Relaxed surfaces of SnZr3O8 (P2)

Miller indices refer to the conventional cell with roughly a = 4.9 Å, b = 5.8 Å, c = 5.3 Å, beta = 90.2°. A slab's termination, or an adsorbate's site, needn't be the most stable one. Unless it was free, the lattice is the bulk crystal's, which may come from another functional.

A (010) slab (16 O, 2 Sn and 6 Zr atoms), relaxed in r2SCAN with the first 12 atoms held:
24
Lattice="4.9569 0 0 -0.0785 5.2209 0 0 0 25.2509" pbc="T T F"
O 1.304 0.906 10.368
O 3.574 4.315 10.368
Zr 2.439 2.61 10.887
Sn 0 0 11.641
O 3.816 1.661 12.047
O 1.062 3.56 12.047
O 1.111 0.94 13.204
O 3.767 4.281 13.204
Zr -0.039 2.61 13.732
Zr 2.478 0 14.445
O 3.536 1.711 14.908
O 1.343 3.51 14.908
O 1.184 1.144 7.538
O 3.695 4.077 7.538
Zr -0.039 2.61 8.197
Zr 2.478 0 8.612
O 3.551 1.656 9.238
O 1.327 3.565 9.238
O 1.301 0.973 16.069
O 3.577 4.248 16.069
Zr 2.439 2.61 16.644
Sn 0 0 17.178
O 3.741 1.45 17.746
O 1.138 3.771 17.746

A (010) slab (16 O, 2 Sn and 6 Zr atoms), relaxed in r2SCAN with the first 12 atoms held:
24
Lattice="4.9569 0 0 -0.0785 5.2209 0 0 0 25.2437" pbc="T T F"
O 1.111 0.94 10.336
O 3.767 4.281 10.336
Zr -0.039 2.61 10.864
Zr 2.478 0 11.577
O 3.536 1.711 12.04
O 1.343 3.51 12.04
O 1.304 0.906 13.204
O 3.574 4.315 13.204
Zr 2.439 2.61 13.723
Sn 0 0 14.477
O 3.816 1.661 14.883
O 1.062 3.56 14.883
O 1.238 1.14 7.535
O 3.641 4.081 7.535
Zr 2.439 2.61 8.189
Sn 0 0 8.649
O 3.796 1.606 9.233
O 1.082 3.614 9.233
O 1.122 1.001 16.034
O 3.756 4.22 16.034
Zr -0.039 2.61 16.652
Zr 2.478 0 17.056
O 3.661 1.46 17.748
O 1.218 3.761 17.748

A (111) slab (32 O, 4 Sn and 12 Zr atoms), relaxed in r2SCAN with the first 20 atoms held:
48
Lattice="7.2534 0 0 3.4411 6.7278 0 0 0 26.5273" pbc="T T F"
O 3.346 1.594 10.992
O 7.348 1.243 11.554
Zr 5.347 1.866 11.553
Zr 7.068 5.236 11.557
Zr 1.721 2.471 11.931
O 8.707 6.396 11.891
Sn 3.441 5.875 11.957
O 5.428 6.043 12.454
O 3.188 3.965 12.611
O 7.507 3.735 12.978
O 5.036 2.004 13.55
O 2.218 1.83 13.829
O 3.346 6.43 14.017
Zr 3.627 3.344 14.582
O 7.348 6.078 14.579
Zr 5.347 6.702 14.578
O 5.266 4.504 14.915
Zr 5.533 0.579 14.956
Sn 7.253 3.983 14.982
O 9.241 4.151 15.479
O 4.671 5.687 7.556
O 9.154 5.535 7.777
O 6.891 3.455 7.917
O 3.566 3.031 8.381
Zr 7.107 0.057 8.512
Zr 8.745 3.76 8.513
O 1.492 1.495 8.642
Zr 5.274 4.264 8.737
Sn 3.428 1.061 9.024
O 5.428 1.16 9.369
O 6.665 5.85 9.587
O 3.728 5.547 10.008
O 8.518 3.882 10.523
O 5.705 3.684 10.8
O 6.982 2.084 15.667
O 4.026 1.841 15.982
O 1.582 0.154 16.547
O 9.436 6.646 16.857
O 7.178 4.509 17.114
Zr 9.175 4.757 17.474
Zr 7.34 1.478 17.747
O 3.883 4.154 17.744
Sn 3.832 2.042 17.977
Zr 5.497 5.677 18.018
O 1.824 2.649 18.127
O 3.512 0.179 18.63
O 5.714 2.218 18.588
O 4.048 6.681 18.938

A (11-1) slab (32 O, 4 Sn and 12 Zr atoms), relaxed in r2SCAN with the first 20 atoms held:
48
Lattice="7.1454 0 0 -3.3842 6.7566 0 0 0 26.597" pbc="T T F"
O 1.832 1.129 11.036
O 4.937 0.771 11.601
Zr -0.188 1.388 11.596
Zr -1.881 4.761 11.593
O 3.664 5.965 11.889
Sn 3.384 2.025 12.001
Zr 1.692 5.363 11.975
O -0.28 5.542 12.557
O 1.939 3.435 12.695
O 4.83 3.253 12.982
O 0.058 1.481 13.615
O 2.949 1.313 13.879
O 1.832 5.945 14.094
Zr 1.504 2.819 14.65
O -2.209 5.586 14.658
Zr -0.188 6.203 14.654
O -0.097 4.024 14.947
Zr 5.076 3.421 15.032
Sn 6.768 0.083 15.058
O 3.105 3.6 15.614
O 2.986 5.271 7.741
O 5.436 3.182 7.937
O -0.014 5.802 7.9
O 1.509 2.734 8.421
Zr 3.598 3.528 8.615
Zr 1.826 6.6 8.615
O 3.669 1.376 8.813
Sn -0.108 3.964 8.818
Zr 1.833 0.546 8.991
O -0.239 0.74 9.46
O -1.736 5.348 9.678
O 1.39 5.188 9.995
O 3.727 3.475 10.629
O -0.466 3.251 10.774
O 5.409 1.521 15.86
O 1.204 1.216 15.97
O 0.151 6.346 16.628
O 3.167 6.132 16.92
O -1.971 3.993 17.239
O 1.108 3.43 17.57
Zr 3.023 4.229 17.643
Zr 5.024 0.795 17.838
Zr 1.359 1.188 17.986
Sn -0.288 4.891 17.972
O 3.306 2.079 18.226
O -0.49 1.48 18.702
O 1.528 5.641 18.758
O -1.487 6.229 18.854
